Relaxed structures: I4/mmm Rb2HgO2(110) on P63/mmc BN(0001)

2 cells of Rb2HgO2(110) on 15 of BN(0001), with [1-11] along [11-20]; the film is strained by +2.2% and −3.5% in the plane and −0.2% along its normal. The learned potential PET-MAD placed the film on the substrate, for up to three pairs of terminations. DFT then relaxed up to 6 Å on each side of the interface, with the rest of the substrate held and the rest of the film rigid, and the same atoms of each slab alone.

The interface (90 B, 14 Hg, 90 N, 28 O and 28 Rb atoms), relaxed in r2SCAN+rVV10:
250
Lattice="-7.5069 0 0 3.7534 -10.8352 0 0 0 50.4" pbc="T T F"
N -2.486 -10.113 6.564
N 0.016 -10.113 6.564
N 2.519 -10.113 6.564
B -3.737 -9.39 6.565
B -1.235 -9.39 6.565
B 1.268 -9.39 6.565
N -3.737 -7.946 6.564
N -1.235 -7.946 6.564
N 1.268 -7.946 6.564
B -4.988 -7.223 6.565
B -2.486 -7.223 6.565
B 0.017 -7.223 6.565
N -4.988 -5.779 6.564
N -2.486 -5.779 6.564
N 0.016 -5.779 6.564
B -3.737 -5.056 6.565
B -1.235 -5.056 6.565
B 1.268 -5.056 6.565
N -6.239 -3.611 6.564
N -3.737 -3.611 6.564
N -1.235 -3.611 6.564
B -4.988 -2.889 6.565
B -2.486 -2.889 6.565
B 0.017 -2.889 6.565
N -4.988 -1.444 6.564
N -2.486 -1.444 6.564
N 0.016 -1.444 6.564
B -6.239 -0.722 6.565
B -3.737 -0.722 6.565
B -1.234 -0.722 6.565
B -2.512 -10.122 9.888
B -0.01 -10.122 9.888
B 2.493 -10.122 9.888
N -3.763 -9.4 9.888
N -1.261 -9.4 9.888
N 1.241 -9.4 9.888
B -3.763 -7.955 9.888
B -1.261 -7.955 9.888
B 1.242 -7.955 9.888
N -2.512 -7.233 9.888
N -0.01 -7.233 9.888
N 2.493 -7.233 9.888
B -5.014 -5.788 9.888
B -2.512 -5.788 9.888
B -0.01 -5.788 9.888
N -3.763 -5.066 9.888
N -1.261 -5.066 9.888
N 1.241 -5.066 9.888
B -3.763 -3.621 9.888
B -1.261 -3.621 9.888
B 1.242 -3.621 9.888
N -5.014 -2.898 9.888
N -2.512 -2.898 9.888
N -0.01 -2.898 9.888
B -5.014 -1.454 9.888
B -2.512 -1.454 9.888
B -0.01 -1.454 9.888
N -6.266 -0.732 9.888
N -3.763 -0.732 9.888
N -1.261 -0.732 9.888
N -2.502 -10.113 13.256
N 0 -10.113 13.256
N 2.502 -10.113 13.256
B -3.753 -9.39 13.256
B -1.251 -9.39 13.256
B 1.251 -9.39 13.256
N -3.753 -7.946 13.256
N -1.251 -7.946 13.256
N 1.251 -7.946 13.256
B -2.502 -7.223 13.256
B 0 -7.223 13.256
B 2.502 -7.223 13.256
N -5.005 -5.779 13.256
N -2.502 -5.779 13.256
N 0 -5.779 13.256
B -3.753 -5.056 13.256
B -1.251 -5.056 13.256
B 1.251 -5.056 13.256
N -3.753 -3.612 13.256
N -1.251 -3.612 13.256
N 1.251 -3.612 13.256
B -5.005 -2.889 13.256
B -2.502 -2.889 13.256
B 0 -2.889 13.256
N -5.005 -1.445 13.256
N -2.502 -1.445 13.256
N 0 -1.445 13.256
B -6.256 -0.722 13.256
B -3.753 -0.722 13.256
B -1.251 -0.722 13.256
B -2.502 -10.113 16.492
B 0 -10.113 16.492
B 2.502 -10.113 16.492
N -3.753 -9.39 16.492
N -1.251 -9.39 16.492
N 1.251 -9.39 16.492
B -3.753 -7.946 16.492
B -1.251 -7.946 16.492
B 1.251 -7.946 16.492
N -2.502 -7.223 16.492
N 0 -7.223 16.492
N 2.502 -7.223 16.492
B -5.005 -5.779 16.492
B -2.502 -5.779 16.492
B 0 -5.779 16.492
N -3.753 -5.056 16.492
N -1.251 -5.056 16.492
N 1.251 -5.056 16.492
B -3.753 -3.612 16.492
B -1.251 -3.612 16.492
B 1.251 -3.612 16.492
N -5.005 -2.889 16.492
N -2.502 -2.889 16.492
N 0 -2.889 16.492
B -5.005 -1.445 16.492
B -2.502 -1.445 16.492
B 0 -1.445 16.492
N -6.256 -0.722 16.492
N -3.753 -0.722 16.492
N -1.251 -0.722 16.492
N -2.493 -10.113 19.84
N 0.009 -10.113 19.841
N 2.511 -10.113 19.841
B -3.745 -9.39 19.841
B -1.242 -9.39 19.84
B 1.26 -9.39 19.841
N -3.745 -7.946 19.841
N -1.242 -7.945 19.84
N 1.26 -7.946 19.841
B -4.996 -7.223 19.841
B -2.493 -7.223 19.841
B 0.009 -7.223 19.842
N -4.996 -5.779 19.84
N -2.493 -5.779 19.842
N 0.009 -5.778 19.841
B -3.745 -5.056 19.841
B -1.242 -5.056 19.841
B 1.26 -5.056 19.841
N -6.247 -3.611 19.841
N -3.745 -3.611 19.84
N -1.242 -3.611 19.841
B -4.996 -2.889 19.839
B -2.494 -2.889 19.84
B 0.009 -2.889 19.84
N -4.996 -1.444 19.839
N -2.493 -1.444 19.838
N 0.009 -1.444 19.839
B -6.247 -0.722 19.84
B -3.744 -0.722 19.84
B -1.242 -0.722 19.84
B -2.502 -10.127 23.176
B 0.001 -10.124 23.171
B 2.504 -10.127 23.18
N -3.753 -9.401 23.176
N -1.251 -9.402 23.199
N 1.253 -9.402 23.198
B -3.753 -7.954 23.153
B -1.25 -7.953 23.197
B 1.251 -7.954 23.175
N -2.503 -7.234 23.161
N 0.002 -7.234 23.16
N 2.503 -7.235 23.172
B -5.005 -5.79 23.208
B -2.502 -5.792 23.171
B 0.002 -5.791 23.174
N -3.751 -5.066 23.195
N -1.251 -5.067 23.188
N 1.251 -5.066 23.171
B -3.75 -3.622 23.175
B -1.251 -3.621 23.174
B 1.252 -3.625 23.164
N -5.004 -2.901 23.176
N -2.5 -2.901 23.161
N 0.002 -2.9 23.19
B -5.003 -1.454 23.16
B -2.502 -1.457 23.181
B 0.003 -1.452 23.181
N -6.252 -0.734 23.151
N -3.753 -0.731 23.164
N -1.251 -0.734 23.169
Rb -2.638 -4.837 26.443
Rb -0.775 -10.274 26.458
Rb -3.8 -8.421 26.454
O -1.272 -7.408 26.487
Hg 0.538 -6.638 26.488
O -5.159 -5.866 26.478
Rb -5.7 -3.009 26.465
O -3.177 -1.984 26.509
Hg -1.365 -1.215 26.519
O -7.062 -0.448 26.517
O -0.355 -10.068 29.309
Hg 1.474 -9.349 29.307
O -4.204 -8.626 29.308
Rb -1.671 -7.506 29.343
Rb -4.767 -5.773 29.343
O -2.24 -4.653 29.303
Hg -0.411 -3.933 29.311
O -6.088 -3.215 29.317
Rb -3.557 -2.092 29.354
Rb -6.642 -0.353 29.355
Rb -0.773 -10.168 32.215
Rb -3.785 -8.529 32.217
O -1.354 -7.159 32.212
Hg 0.534 -6.634 32.217
O -5.08 -6.123 32.217
Rb -2.65 -4.75 32.215
Rb -5.662 -3.111 32.217
O -3.23 -1.741 32.212
Hg -1.342 -1.216 32.217
O -6.957 -0.706 32.217
O -0.415 -9.868 35.098
Hg 1.473 -9.343 35.102
O -4.142 -8.832 35.102
Rb -1.712 -7.459 35.101
Rb -4.724 -5.82 35.102
O -2.292 -4.45 35.098
Hg -0.404 -3.925 35.102
O -6.018 -3.415 35.102
Rb -3.588 -2.041 35.101
Rb -6.601 -0.402 35.102
Rb -0.773 -10.168 37.986
Rb -3.785 -8.529 37.988
O -1.354 -7.159 37.983
Hg 0.534 -6.634 37.988
O -5.08 -6.123 37.988
Rb -2.65 -4.75 37.986
Rb -5.662 -3.111 37.988
O -3.23 -1.741 37.983
Hg -1.342 -1.216 37.988
O -6.957 -0.706 37.988
O -0.366 -10.059 40.926
Hg 1.468 -9.342 40.921
O -4.205 -8.63 40.925
Rb -1.688 -7.503 40.864
Rb -4.759 -5.766 40.864
O -2.243 -4.641 40.926
Hg -0.409 -3.925 40.921
O -6.082 -3.213 40.925
Rb -3.565 -2.085 40.864
Rb -6.636 -0.348 40.864
O -1.288 -7.404 43.725
Hg 0.522 -6.636 43.738
O -5.174 -5.871 43.719
O -3.165 -1.987 43.725
Hg -1.354 -1.218 43.738
O -7.051 -0.454 43.719
Rb -0.772 -10.264 43.801
Rb -3.809 -8.421 43.802
Rb -2.649 -4.847 43.801
Rb -5.686 -3.004 43.802

The strained slab of I4/mmm Rb2HgO2(110) alone (14 Hg, 28 O and 28 Rb atoms), relaxed in r2SCAN+rVV10:
70
Lattice="-7.5069 0 0 3.7534 -10.8352 0 0 0 30.72" pbc="T T F"
Rb -0.761 -10.27 6.659
Rb -3.801 -8.429 6.661
O -1.281 -7.412 6.734
Hg 0.529 -6.642 6.723
O -5.167 -5.879 6.744
Rb -2.641 -4.854 6.66
Rb -5.673 -3.01 6.661
O -3.153 -1.994 6.734
Hg -1.343 -1.224 6.725
O -7.039 -0.46 6.745
O -0.357 -10.066 9.534
Hg 1.477 -9.35 9.541
O -4.196 -8.637 9.539
O -2.233 -4.65 9.535
Hg -0.4 -3.932 9.54
O -6.073 -3.219 9.537
Rb -1.679 -7.509 9.597
Rb -4.75 -5.774 9.598
Rb -3.555 -2.092 9.596
Rb -6.626 -0.356 9.599
Rb -0.762 -10.174 12.475
Rb -3.774 -8.535 12.476
O -1.342 -7.165 12.472
Hg 0.546 -6.64 12.476
O -5.068 -6.13 12.476
Rb -2.638 -4.757 12.475
Rb -5.65 -3.118 12.476
O -3.219 -1.748 12.472
Hg -1.33 -1.223 12.476
O -6.945 -0.712 12.476
O -0.403 -9.874 15.357
Hg 1.485 -9.349 15.362
O -4.13 -8.839 15.362
Rb -1.7 -7.465 15.36
Rb -4.712 -5.826 15.362
O -2.28 -4.456 15.357
Hg -0.392 -3.932 15.362
O -6.006 -3.421 15.362
Rb -3.577 -2.048 15.36
Rb -6.589 -0.409 15.362
Rb -0.762 -10.174 18.246
Rb -3.774 -8.535 18.247
O -1.342 -7.165 18.243
Hg 0.546 -6.64 18.247
O -5.068 -6.13 18.247
Rb -2.638 -4.757 18.246
Rb -5.65 -3.118 18.247
O -3.219 -1.748 18.243
Hg -1.33 -1.223 18.247
O -6.945 -0.712 18.247
Rb -1.676 -7.509 21.123
Rb -4.747 -5.772 21.124
Rb -3.553 -2.092 21.123
Rb -6.624 -0.355 21.124
O -0.354 -10.065 21.185
Hg 1.479 -9.349 21.181
O -4.193 -8.637 21.184
O -2.231 -4.648 21.185
Hg -0.397 -3.931 21.181
O -6.07 -3.219 21.184
O -1.276 -7.411 23.985
Hg 0.534 -6.642 23.998
O -5.162 -5.877 23.979
O -3.153 -1.993 23.985
Hg -1.343 -1.225 23.998
O -7.039 -0.46 23.979
Rb -0.76 -10.271 24.061
Rb -3.797 -8.428 24.061
Rb -2.637 -4.853 24.061
Rb -5.674 -3.01 24.061
